Relaxed structures from a DFT study of interstitial H near the interface of Hf0.5Zr0.5O2/SiO2 on Si(001)

They can include metastable forms and reference structures, such as a clean host or a free molecule. Learned potentials proposed many of the starting structures, and made any amorphous part.

A periodic cell (H5Hf17O130Si122Zr16, charge -1), relaxed in r2SCAN:
290
Lattice="10.8885 0 0 0 10.8885 0 1.0861 -0.355 38.0228" pbc="T T T"
O 2.937 2.7 0.216
O 8.365 8.066 0.209
Si 4.09 3.853 0.305
Si 2.042 7.029 0.337
Si 9.485 9.248 0.253
Si 4.162 9.356 0.429
Si 1.725 1.641 0.481
Si 7.261 6.899 0.452
Si 7.563 1.777 0.555
Si 9.223 3.566 0.641
Si 0.284 8.13 1.522
Si 2.925 -0.001 1.69
Si 8.518 -0.005 1.714
Si 5.733 2.764 1.658
Si 3.058 5.453 1.714
Si 5.693 8.136 1.717
Si 0.168 2.72 1.829
Si 8.343 5.356 1.838
Si 4.348 1.363 3.008
Si 9.831 6.782 2.998
Si 1.568 9.491 3.015
Si 7.071 9.537 3.037
Si 1.601 4.131 3.062
Si 4.379 6.783 3.123
Si 9.827 1.276 3.186
Si 6.959 4.079 3.187
Si 5.687 -0.005 4.399
Si 2.972 2.722 4.381
Si 8.395 2.681 4.45
Si 0.256 5.464 4.438
Si 8.446 8.147 4.371
Si 2.954 8.159 4.399
Si 5.669 5.446 4.545
Si 0.293 10.816 4.495
Si 7.031 1.335 5.797
Si 1.645 1.353 5.79
Si 4.282 4.061 5.819
Si 9.774 4.072 5.782
Si 1.607 6.815 5.792
Si 7.093 6.817 5.806
Si 4.323 9.521 5.773
Si 9.771 9.48 5.803
Si 8.404 -0.026 7.133
Si 0.253 2.708 7.14
Si 5.674 2.706 7.145
Si 5.699 8.17 7.148
Si 2.987 -0.001 7.167
Si 2.943 5.448 7.154
Si 8.427 5.43 7.168
Si 0.242 8.136 7.168
Si 9.755 1.343 8.491
Si 4.347 1.362 8.534
Si 1.593 4.093 8.51
Si 7.033 4.063 8.506
Si 4.329 6.79 8.505
Si 9.776 6.789 8.546
Si 1.603 9.51 8.507
Si 7.061 9.527 8.519
Si 11.092 -0.04 9.845
Si 5.725 0.008 9.882
Si 8.38 2.689 9.864
Si 2.987 2.764 9.855
Si 5.681 5.425 9.875
Si 11.125 5.424 9.9
Si 2.982 8.163 9.868
Si 8.4 8.156 9.894
Si 1.592 1.362 11.095
Si 9.71 4.067 11.215
Si 1.613 6.804 11.231
Si 7.018 6.796 11.24
Si 4.38 9.523 11.211
Si 7.056 1.344 11.302
Si 4.348 4.088 11.291
Si 9.737 9.519 11.283
Si 2.995 0.069 12.426
Si 11.086 2.639 12.454
Si 8.363 5.441 12.598
Si 2.992 5.5 12.621
Si 5.704 8.168 12.643
Si 11.139 8.155 12.597
Si 8.357 -0.054 12.712
Si 5.707 2.713 12.68
Si 1.554 4.028 13.729
Si 1.692 9.592 13.77
Si 4.306 1.299 13.955
Si 9.805 1.312 13.953
Si 9.757 6.799 13.95
Si 7.034 4.107 14.061
Si 4.275 6.913 14.062
Si 7.024 9.468 14.167
Si 2.648 2.507 15.089
Si 10.964 5.169 15.096
Si 0.579 0.17 15.187
Si 8.748 2.952 15.224
Si 5.863 5.761 15.334
Si 3.3 8.765 15.252
Si 5.121 10.387 15.264
Si 8.261 7.836 15.472
O 1.591 1.377 15.622
O 9.872 4.067 15.697
O 7.083 6.752 15.783
H 0.872 5.8 16.17
O 3.068 3.323 16.426
O 8.197 2.181 16.554
O 11.222 10.24 16.588
H 5.406 -0.071 16.663
O 5.093 5.433 16.73
O 2.514 8.653 16.718
O 8.936 8.116 16.946
Si 1.306 9.362 17.572
O 6.492 3.603 17.859
Si 7.857 2.746 18.039
Si 2.591 3.383 17.977
O 10.03 5.925 17.971
O 1.069 3.989 18.075
Si 5.311 4.674 18.137
Si 9.794 7.516 18.202
O 11.243 8.239 18.239
O 9.229 3.493 18.522
O 2.665 1.902 18.589
O 3.83 4.213 18.647
Si 10.507 4.519 18.653
O 1.98 10.267 18.726
O 7.398 1.565 19.011
O 5.933 5.606 19.298
Si 2.064 0.771 19.566
O 8.996 7.765 19.612
O 11.442 1.274 19.909
O 6.62 10.126 20.003
O 10.747 4.8 20.212
Si 7.498 0.591 20.291
O 9.098 0.3 20.427
Si 6.375 5.256 20.825
O 2.929 0.613 20.91
Si 10.36 1.061 21.07
O 7.827 4.605 21.07
Si 9.201 8.053 21.208
Hf 5.976 8.863 21.361
O 5.284 4.213 21.457
O 6.368 6.739 21.496
O 10.4 9.005 21.509
O 7.065 1.248 21.687
O 3.254 5.796 21.681
Zr 9.728 4.518 21.837
O 10.013 2.457 21.887
O 4.115 8.281 21.868
O 7.873 8.653 22.036
O 9.337 6.657 22.075
O 2.861 3.174 22.185
Si 3.888 4.406 22.222
O 1.53 7.708 22.172
O 10.984 0.316 22.366
Si 3.006 7.223 22.388
O 5.353 10.35 22.61
Hf 3.161 1.086 22.83
Zr 0.664 9.257 23.134
O 11.306 4.833 23.162
O 2.55 10.005 23.307
Zr 7.597 6.713 23.36
Hf 6.561 0.903 23.59
O 4.898 2.019 23.62
O 1.581 1.847 23.753
O 6.458 5.09 23.81
O 3.825 4.647 23.875
O 8.857 4.919 23.937
Hf 10.417 1.579 23.984
O 8.396 2.011 24.018
O 5.865 7.691 24.032
O 3.337 7.249 24.06
Hf 1.841 3.857 24.213
Zr 4.406 9.258 24.17
O 11.471 7.858 24.701
Zr 10.424 6.051 24.794
O 8.735 7.507 24.829
O 10.592 10.655 24.768
O 6.233 10.192 24.922
Zr 7.496 3.666 25.029
Hf 5.025 5.992 24.99
O 3.709 0.381 25.084
O 10.977 3.116 25.282
O 1.396 5.506 25.502
O 6.568 1.72 25.59
Zr 4.535 2.265 25.829
O 5.575 4.089 25.91
O 2.687 3.053 25.952
Hf 2.139 7.349 26.062
O 3.69 8.804 26.075
O 6.694 6.327 26.312
O 3.772 6.089 26.541
O 8.599 9.77 26.579
O 9.777 6.023 26.658
Zr 6.799 -0.23 26.821
Hf 10.5 10.47 26.826
O 1.424 0.811 26.851
O 7.977 3.798 26.919
Hf 8.296 7.608 26.852
O 1.238 9.143 26.909
Zr 2.983 10.505 26.958
O 9.893 1.496 27.083
Hf 0.899 2.753 27.211
O 4.684 0.883 27.402
O 6.49 8.818 27.631
Zr 6.46 4.96 27.888
O 1.89 6.915 28.102
O 9.923 7.939 28.12
O 7.246 1.16 28.241
O 10.364 3.938 28.205
Hf 8.843 2.536 28.442
O 4.867 3.624 28.366
O 2.195 3.834 28.387
Zr 3.337 5.51 28.556
O 7.991 6.201 28.575
Hf 9.921 5.847 28.866
O 5.206 6.42 28.884
O 2.731 9.75 28.931
O 10.577 10.358 28.899
Zr 11.671 8.541 29.053
O 0.922 1.872 29.34
Zr 5.565 1.909 29.269
O 7.224 3.515 29.406
Hf 5.724 8.353 29.465
O 5.367 10.488 29.719
O 3.694 1.529 29.962
O 11.038 6.957 30.202
O 9.239 1.883 30.281
Hf 2.29 3.005 30.268
O 3.037 5.124 30.464
O 7.314 8.266 30.483
Zr 10.838 0.546 30.624
Hf 3.56 10.395 30.584
O 9.479 4.672 30.678
O 4.343 8.485 30.958
O 11.751 9.398 30.96
O 5.724 2.644 31.326
Zr 7.774 3.496 31.439
O 0.899 3.952 31.377
O 1.904 0.946 31.679
O 6.868 5.193 31.98
Si 7.64 8.59 32.033
Si 10.35 4.464 32.137
O 3.315 3.393 32.235
Hf 11.072 7.901 32.214
O 9.865 0.17 32.343
O 2.293 7.246 32.315
O 9.104 8.044 32.306
O 7.404 10.168 32.3
Zr 2.268 5.218 32.476
Si 4.718 2.696 32.612
O 7.884 1.933 32.692
O 11.037 5.862 32.7
O 3.163 9.91 32.745
H 8.917 4.462 32.787
Si 8.394 0.421 32.944
O 6.482 7.788 32.928
O 4.232 1.181 32.978
Hf 3.952 7.988 33.034
Si 2.711 0.552 33.059
O 4.728 6.095 33.166
Si 6.361 6.118 33.179
O 10.657 3.308 33.361
O 5.394 3.4 33.926
O 11.222 8.718 34.029
O 1.934 0.836 34.416
O 2.349 5.266 34.459
O 7.284 5.843 34.507
O 8.267 0.159 34.56
Si 10.3 3.39 34.93
O 3.306 7.71 34.904
O 9.749 4.886 35.304
O 9.28 7.458 35.323
O 9.034 2.494 35.403
O 3.614 2.47 35.515
Si 5.199 2.861 35.465
Si 8.579 6.008 35.496
Si 2.404 6.49 35.509
Si 10.761 8.151 35.452
Si 7.949 1.316 35.631
O 6.36 1.722 35.599
O 11.716 2.876 35.632
Si 2.105 1.868 35.662
O 11.804 7.002 35.91
O 5.475 3.859 36.737
O 10.783 9.252 36.689
O 2.914 5.9 36.949
O 2.11 1.006 37.045
O 7.966 5.915 37.016
O 8.225 0.776 37.131
H 5.885 9.609 37.253
H 10.72 3.797 37.383
O 4.15 7.888 37.965

A periodic cell (H5Hf17O130Si122Zr16, charge -1), relaxed in r2SCAN:
290
Lattice="10.8885 0 0 0 10.8885 0 1.0861 -0.355 38.0228" pbc="T T T"
O 2.847 2.701 0.2
O 8.334 8.114 0.219
Si 4.039 3.815 0.301
Si 9.498 9.249 0.286
Si 1.582 1.698 0.431
Si 2.025 7.016 0.364
Si 4.11 9.382 0.426
Si 7.203 6.97 0.451
Si 7.521 1.763 0.556
Si 9.185 3.553 0.605
Si 2.826 0.03 1.631
Si 0.26 8.105 1.553
Si 8.501 0 1.724
Si 5.685 2.743 1.658
Si 3.04 5.436 1.725
Si 5.644 8.178 1.735
Si 8.297 5.369 1.77
Si 0.099 2.744 1.865
Si 4.276 1.353 2.987
Si 9.78 6.764 2.993
Si 1.536 9.5 3.01
Si 7.042 9.553 3.047
Si 1.565 4.138 3.075
Si 4.352 6.787 3.126
Si 9.786 1.278 3.21
Si 6.932 4.085 3.152
Si 5.635 0.002 4.391
Si 2.933 2.719 4.383
Si 8.35 2.692 4.449
Si 0.212 5.466 4.444
Si 8.409 8.143 4.371
Si 2.922 8.166 4.396
Si 5.65 5.446 4.534
Si 0.261 10.812 4.501
Si 6.982 1.345 5.789
Si 1.61 1.351 5.796
Si 4.254 4.064 5.808
Si 9.736 4.071 5.787
Si 1.568 6.824 5.787
Si 7.061 6.815 5.809
Si 4.291 9.521 5.775
Si 9.736 9.476 5.803
Si 8.363 -0.022 7.122
Si 0.217 2.707 7.143
Si 5.637 2.712 7.148
Si 2.91 5.452 7.143
Si 5.666 8.169 7.148
Si 2.955 -0.002 7.17
Si 8.395 5.431 7.174
Si 0.207 8.14 7.172
Si 9.717 1.341 8.488
Si 4.314 1.363 8.537
Si 1.562 4.096 8.505
Si 7 4.065 8.51
Si 4.294 6.79 8.503
Si 1.57 9.511 8.51
Si 7.028 9.529 8.517
Si 9.745 6.79 8.55
Si 11.057 -0.039 9.844
Si 5.694 0.008 9.883
Si 8.348 2.689 9.865
Si 2.954 2.766 9.854
Si 5.647 5.427 9.876
Si 11.097 5.424 9.9
Si 2.95 8.162 9.87
Si 8.368 8.16 9.894
Si 1.559 1.364 11.094
Si 9.681 4.066 11.215
Si 1.584 6.804 11.234
Si 6.987 6.798 11.241
Si 4.35 9.521 11.213
Si 7.026 1.343 11.304
Si 4.317 4.089 11.292
Si 9.706 9.52 11.285
Si 2.964 0.069 12.424
Si 11.058 2.639 12.457
Si 8.334 5.442 12.598
Si 2.964 5.5 12.625
Si 5.676 8.168 12.647
Si 11.109 8.157 12.599
Si 8.329 -0.053 12.716
Si 5.677 2.714 12.68
Si 1.528 4.027 13.733
Si 1.664 9.593 13.773
Si 4.277 1.297 13.953
Si 9.779 1.311 13.956
Si 9.729 6.799 13.951
Si 7.007 4.106 14.061
Si 4.249 6.91 14.068
Si 6.998 9.467 14.173
Si 2.623 2.505 15.092
Si 10.937 5.17 15.096
Si 0.553 0.17 15.193
Si 8.723 2.953 15.223
Si 5.839 5.758 15.339
Si 3.274 8.763 15.252
Si 5.093 10.387 15.265
Si 8.238 7.834 15.478
O 1.565 1.378 15.627
O 9.844 4.069 15.698
O 7.058 6.752 15.787
H 0.844 5.802 16.17
O 3.054 3.316 16.43
O 8.175 2.18 16.554
O 11.199 10.241 16.595
H 5.373 -0.067 16.663
O 5.08 5.426 16.741
O 2.489 8.649 16.718
O 8.913 8.106 16.954
Si 1.284 9.359 17.575
O 6.478 3.593 17.877
Si 7.845 2.738 18.043
Si 2.579 3.376 17.981
O 10.018 5.918 17.981
O 1.056 3.981 18.078
Si 5.298 4.667 18.148
Si 9.776 7.508 18.209
O 11.221 8.238 18.245
O 9.218 3.484 18.524
O 2.654 1.895 18.595
O 3.817 4.206 18.654
Si 10.495 4.51 18.659
O 1.964 10.261 18.728
O 7.396 1.55 19.012
O 5.92 5.597 19.312
Si 2.057 0.762 19.572
O 8.981 7.751 19.624
O 11.439 1.266 19.926
O 6.623 10.112 20.003
O 10.738 4.785 20.219
Si 7.497 0.578 20.292
O 9.097 0.288 20.434
Si 6.373 5.238 20.833
O 2.927 0.599 20.912
Si 10.355 1.048 21.084
O 7.826 4.589 21.076
Si 9.194 8.034 21.219
Hf 5.981 8.843 21.356
O 5.286 4.192 21.468
O 6.366 6.716 21.516
O 10.397 8.984 21.516
O 7.064 1.237 21.688
O 3.258 5.778 21.696
Zr 9.727 4.501 21.848
O 10.013 2.444 21.901
O 4.124 8.261 21.892
O 7.868 8.635 22.049
O 9.331 6.639 22.087
O 2.862 3.161 22.201
Si 3.894 4.389 22.237
O 1.533 7.69 22.176
O 10.971 0.297 22.381
Si 3.007 7.204 22.402
O 5.374 10.316 22.614
Hf 3.15 1.065 22.836
Zr 0.661 9.237 23.139
O 11.305 4.823 23.171
O 2.547 9.983 23.3
Zr 7.593 6.682 23.374
Hf 6.572 0.88 23.59
O 4.899 1.984 23.614
O 1.574 1.836 23.756
O 6.46 5.052 23.835
O 3.836 4.628 23.891
Hf 10.42 1.561 24.006
O 8.403 1.994 24.028
O 8.857 4.896 23.952
O 3.334 7.233 24.073
O 5.869 7.654 24.073
Hf 1.845 3.846 24.219
Zr 4.406 9.232 24.171
O 11.459 7.835 24.704
Zr 10.422 6.023 24.81
O 8.729 7.477 24.846
O 10.613 10.639 24.786
O 6.229 10.173 24.929
Hf 5.039 5.96 25.023
O 3.691 0.355 25.073
Zr 7.495 3.641 25.056
O 10.986 3.114 25.3
O 1.397 5.491 25.511
O 6.572 1.704 25.579
Zr 4.536 2.224 25.801
O 2.694 3.032 25.946
O 5.571 4.052 25.957
Hf 2.133 7.345 26.062
O 3.696 8.792 26.084
O 6.714 6.269 26.351
O 3.762 6.09 26.542
O 8.604 9.753 26.58
O 9.779 5.992 26.683
Hf 10.504 10.446 26.846
Zr 6.784 10.612 26.833
O 1.44 0.808 26.897
O 7.996 3.757 26.947
Hf 8.285 7.592 26.861
O 1.242 9.132 26.909
Zr 2.991 10.488 26.977
O 9.92 1.486 27.07
Hf 0.915 2.742 27.22
O 4.706 0.854 27.376
O 6.521 8.762 27.629
Zr 6.486 4.912 27.96
O 1.868 6.895 28.094
O 9.934 7.925 28.115
O 7.279 1.124 28.219
O 10.369 3.925 28.286
Hf 8.858 2.497 28.429
O 2.237 3.779 28.376
O 4.896 3.631 28.474
Zr 3.347 5.494 28.529
O 8.003 6.188 28.635
Hf 9.933 5.867 28.857
O 5.218 6.376 28.905
O 2.694 9.755 28.945
O 10.603 10.35 28.91
Zr 11.676 8.53 29.073
Zr 5.613 1.852 29.291
O 0.916 1.895 29.429
O 7.291 3.461 29.454
Hf 5.76 8.323 29.495
O 5.384 10.457 29.668
O 3.715 1.506 29.916
O 11.02 6.953 30.228
O 9.239 1.797 30.298
Hf 2.374 2.995 30.283
O 2.876 5.16 30.4
O 7.302 8.281 30.563
Hf 3.588 10.363 30.582
Zr 10.906 0.518 30.676
O 9.542 4.669 30.869
O 4.326 8.465 30.896
O 11.728 9.394 30.99
O 5.898 2.307 31.334
Zr 7.982 3.157 31.484
O 1.983 0.925 31.663
O 1.098 3.763 31.729
O 3.637 3.475 32.03
H 7.286 6.686 32.033
Si 10.608 4.539 32.078
Si 7.606 8.655 32.134
O 7.758 10.274 32.091
Hf 11.104 7.915 32.276
O 6.94 4.492 32.382
O 2.416 7.287 32.386
O 9.114 8.087 32.413
O 10.119 0.401 32.539
Zr 2.573 5.321 32.502
Si 4.877 2.622 32.589
O 11.203 5.877 32.745
O 3.214 9.892 32.727
O 7.9 1.824 32.904
O 4.914 6.123 32.896
Si 8.584 0.38 33.042
O 4.229 1.191 33.025
Si 6.549 5.912 33.014
Si 2.745 0.515 33.064
Hf 4.239 8.083 33.088
O 6.254 8.471 33.077
O 9.852 3.601 33.194
O 5.383 3.314 33.978
O 11.273 8.79 34.051
O 1.917 0.784 34.397
O 2.567 5.228 34.48
O 7.302 6.018 34.472
O 8.317 0.039 34.633
Si 10.022 3.445 34.842
O 3.553 7.644 34.93
O 11.547 2.904 35.219
O 8.86 2.489 35.409
O 9.649 4.919 35.393
O 9.379 7.494 35.372
Si 1.963 1.93 35.549
O 3.496 2.492 35.503
Si 5.119 2.761 35.477
Si 8.542 6.121 35.512
Si 2.564 6.483 35.501
Si 10.865 8.17 35.467
Si 7.85 1.224 35.635
O 6.238 1.559 35.616
O 1.057 7.016 35.808
O 5.454 3.764 36.734
O 10.899 9.229 36.736
O 1.856 1.222 37.016
O 2.943 5.877 36.978
O 7.865 6.055 37.002
O 8.169 0.744 37.148
H 5.839 9.605 37.24
H 10.787 3.629 37.316
O 4.109 7.891 37.997

A periodic cell (H5Hf17O130Si122Zr16, charge -1), relaxed in r2SCAN:
290
Lattice="10.8885 0 0 0 10.8885 0 1.0861 -0.355 38.0228" pbc="T T T"
O 2.864 2.77 0.156
O 8.32 8.16 0.204
Si 9.459 9.321 0.237
Si 4.04 3.9 0.28
Si 1.585 1.788 0.392
Si 2.004 7.087 0.381
Si 4.108 9.426 0.411
Si 7.541 1.876 0.55
Si 7.228 6.988 0.467
Si 9.209 3.646 0.589
Si 0.241 8.198 1.531
Si 2.826 0.098 1.596
Si 5.687 2.826 1.641
Si 8.486 0.072 1.694
Si 3.035 5.502 1.723
Si 5.647 8.219 1.716
Si 0.109 2.811 1.849
Si 8.326 5.429 1.804
Si 4.279 1.417 2.962
Si 9.797 6.842 2.998
Si 1.536 9.573 2.989
Si 7.041 9.608 3.025
Si 1.571 4.195 3.072
Si 4.355 6.843 3.122
Si 9.788 1.335 3.184
Si 6.937 4.142 3.156
Si 5.633 0.058 4.371
Si 8.354 2.741 4.439
Si 2.938 2.772 4.374
Si 0.222 5.528 4.441
Si 2.919 8.227 4.379
Si 8.408 8.209 4.364
Si 0.261 -0.013 4.487
Si 5.653 5.504 4.533
Si 1.612 1.406 5.788
Si 6.985 1.392 5.778
Si 4.259 4.115 5.803
Si 9.739 4.126 5.776
Si 1.577 6.88 5.783
Si 7.064 6.873 5.804
Si 9.74 9.535 5.795
Si 4.29 9.577 5.761
Si 8.363 0.028 7.118
Si 0.218 2.759 7.135
Si 5.641 2.758 7.142
Si 2.914 5.502 7.139
Si 5.664 8.222 7.141
Si 2.954 0.048 7.163
Si 8.396 5.481 7.167
Si 0.209 8.191 7.166
Si 4.317 1.407 8.532
Si 9.719 1.39 8.483
Si 1.565 4.143 8.5
Si 7.003 4.11 8.505
Si 4.298 6.837 8.501
Si 9.748 6.836 8.545
Si 1.573 9.557 8.508
Si 7.03 9.575 8.513
Si 11.057 0.005 9.841
Si 2.955 2.809 9.849
Si 5.693 0.049 9.882
Si 8.349 2.732 9.865
Si 5.649 5.47 9.874
Si 11.098 5.467 9.898
Si 2.951 8.204 9.869
Si 8.367 8.201 9.89
Si 1.562 1.404 11.091
Si 9.685 4.106 11.216
Si 1.585 6.841 11.235
Si 6.99 6.837 11.241
Si 4.354 9.557 11.216
Si 7.026 1.382 11.303
Si 4.317 4.128 11.29
Si 9.706 9.559 11.282
Si 2.963 0.105 12.422
Si 11.062 2.676 12.458
Si 2.962 5.534 12.628
Si 8.335 5.477 12.6
Si 11.106 8.191 12.598
Si 8.326 -0.019 12.715
Si 5.675 2.749 12.679
Si 5.678 8.198 12.655
Si 1.531 4.058 13.743
Si 1.666 9.623 13.768
Si 4.276 1.329 13.954
Si 9.783 1.34 13.951
Si 9.731 6.831 13.956
Si 7.008 4.136 14.06
Si 4.252 6.933 14.078
Si 7 9.498 14.18
Si 2.621 2.528 15.101
Si 10.935 5.199 15.104
Si 0.55 0.191 15.192
Si 8.722 2.977 15.221
Si 3.272 8.789 15.25
Si 5.091 10.417 15.266
Si 5.839 5.775 15.356
Si 8.238 7.858 15.489
O 1.561 1.399 15.628
O 9.839 4.097 15.697
O 7.051 6.781 15.786
H 0.836 5.829 16.183
O 3.051 3.324 16.448
O 8.174 2.193 16.542
O 11.192 10.254 16.589
H 5.366 -0.035 16.665
O 2.48 8.664 16.709
O 5.106 5.424 16.767
O 8.91 8.107 16.97
Si 1.275 9.37 17.572
O 6.462 3.551 17.9
Si 7.847 2.719 18.045
Si 2.573 3.38 17.999
O 10.021 5.918 18.003
O 1.051 3.985 18.089
Si 5.305 4.649 18.17
Si 9.775 7.508 18.224
O 11.216 8.246 18.242
O 9.211 3.482 18.521
O 2.64 1.901 18.617
O 3.814 4.208 18.668
Si 10.488 4.504 18.677
O 1.959 10.268 18.723
O 7.433 1.503 18.993
O 5.939 5.557 19.344
Si 2.053 0.755 19.589
O 8.982 7.743 19.64
O 11.44 1.245 19.969
O 6.645 10.073 19.999
O 10.729 4.755 20.241
Si 7.509 0.546 20.29
O 9.105 0.257 20.466
O 2.934 0.573 20.919
Si 6.39 5.189 20.867
Si 10.356 1.019 21.129
O 7.838 4.534 21.112
Si 9.201 8.001 21.24
Hf 6 8.798 21.349
O 5.299 4.145 21.499
O 6.387 6.67 21.547
O 10.416 8.934 21.537
O 7.055 1.221 21.671
O 3.277 5.724 21.732
O 10.025 2.415 21.944
Zr 9.741 4.465 21.886
O 4.149 8.207 21.933
O 9.324 6.601 22.097
O 7.876 8.608 22.068
O 2.861 3.123 22.226
O 1.554 7.641 22.201
Si 3.91 4.336 22.275
O 10.953 0.249 22.423
Si 3.024 7.15 22.433
O 5.401 10.268 22.592
Hf 3.142 1.029 22.848
O 11.316 4.807 23.206
Zr 0.674 9.188 23.166
O 2.557 9.942 23.299
Zr 7.608 6.643 23.409
Hf 6.578 0.846 23.574
O 4.904 1.945 23.599
O 1.565 1.795 23.771
O 3.853 4.56 23.933
O 6.476 5.012 23.871
O 8.411 1.938 24.045
O 8.878 4.864 24.004
Hf 10.424 1.487 24.075
O 3.354 7.169 24.101
O 5.892 7.608 24.107
Hf 1.836 3.805 24.242
Zr 4.422 9.183 24.158
O 11.492 7.782 24.73
O 10.658 10.553 24.827
Zr 10.447 5.986 24.875
O 8.766 7.432 24.876
O 6.173 10.159 24.913
O 3.675 0.343 25.063
Zr 7.512 3.598 25.089
Hf 5.053 5.921 25.062
O 10.982 3.066 25.33
O 1.43 5.446 25.541
O 6.57 1.673 25.579
Zr 4.532 2.23 25.767
O 2.683 2.98 25.969
O 5.584 4.022 25.991
Hf 2.166 7.307 26.092
O 3.737 8.761 26.073
O 6.73 6.256 26.38
O 8.507 9.827 26.425
O 3.789 6.063 26.601
O 9.887 6.039 26.786
Zr 6.751 10.632 26.81
O 1.409 0.744 26.929
Hf 8.323 7.623 26.878
O 1.335 9.118 26.897
Hf 10.446 10.301 26.874
Zr 3 10.484 26.929
O 7.998 3.736 26.979
O 9.877 1.381 27.098
Hf 0.923 2.67 27.25
O 4.676 0.912 27.388
O 6.546 8.775 27.658
O 9.996 8.327 27.817
Zr 6.543 4.958 28.003
O 1.844 6.847 28.137
O 10.354 3.811 28.226
O 7.237 1.097 28.262
O 2.246 3.77 28.39
Hf 8.846 2.423 28.454
O 4.9 3.701 28.53
Zr 3.37 5.461 28.586
O 8.109 6.211 28.616
Hf 10.039 5.709 28.91
O 5.236 6.418 28.945
O 2.802 9.697 28.912
Zr 0.852 8.583 29.023
O 10.674 10.409 28.992
Zr 5.584 1.895 29.285
O 0.936 1.89 29.451
O 7.279 3.432 29.472
Hf 5.772 8.353 29.495
O 5.373 10.464 29.724
O 3.713 1.51 29.983
O 10.818 7.176 30.128
H 11.419 4.877 30.213
Hf 2.353 2.997 30.314
O 9.276 1.863 30.357
O 2.932 5.117 30.49
O 7.384 8.217 30.485
Hf 3.554 10.347 30.597
Zr 10.922 0.524 30.709
O 9.328 4.675 30.747
O 4.385 8.468 30.989
O 1.054 9.383 30.978
O 5.856 2.477 31.343
Zr 7.919 3.261 31.518
O 2.015 0.86 31.718
Si 10.683 4.514 31.673
O 1.116 3.528 31.903
Si 7.705 8.407 32.055
O 3.549 3.398 32.159
O 6.995 4.939 32.173
Hf 11.16 7.884 32.183
O 9.883 0.053 32.393
O 2.384 7.228 32.371
O 9.161 7.861 32.359
O 7.443 9.953 32.437
O 11.252 5.818 32.484
Si 4.861 2.614 32.62
Zr 2.501 5.17 32.59
O 7.82 1.694 32.745
O 3.266 9.861 32.825
O 6.477 7.601 32.858
Si 8.411 0.232 33.031
O 9.778 3.667 32.962
Si 2.801 0.495 33.11
O 4.302 1.154 33.07
O 4.701 5.962 33.119
Hf 4.047 7.966 33.052
Si 6.348 5.954 33.207
O 5.469 3.363 33.943
O 11.216 8.712 34.005
O 1.958 0.794 34.424
Si 10.005 3.502 34.606
O 2.353 5.26 34.553
O 7.185 5.864 34.609
O 8.272 0.081 34.662
O 3.389 7.67 34.934
O 11.512 2.929 35.062
O 8.819 2.58 35.211
O 9.678 4.963 35.233
O 9.251 7.514 35.343
O 3.493 2.605 35.421
Si 10.747 8.188 35.44
Si 1.951 2.024 35.487
Si 5.126 2.847 35.459
Si 8.521 6.077 35.514
Si 7.852 1.329 35.597
O 6.23 1.638 35.626
Si 2.413 6.521 35.556
O 11.807 7.055 35.905
O 5.441 3.863 36.707
O 10.78 9.301 36.67
O 1.843 1.374 36.981
O 2.867 5.93 37.011
O 7.954 5.967 37.046
O 8.229 0.916 37.11
H 5.842 9.643 37.223
H 10.762 3.712 37.274
O 4.109 7.935 37.974
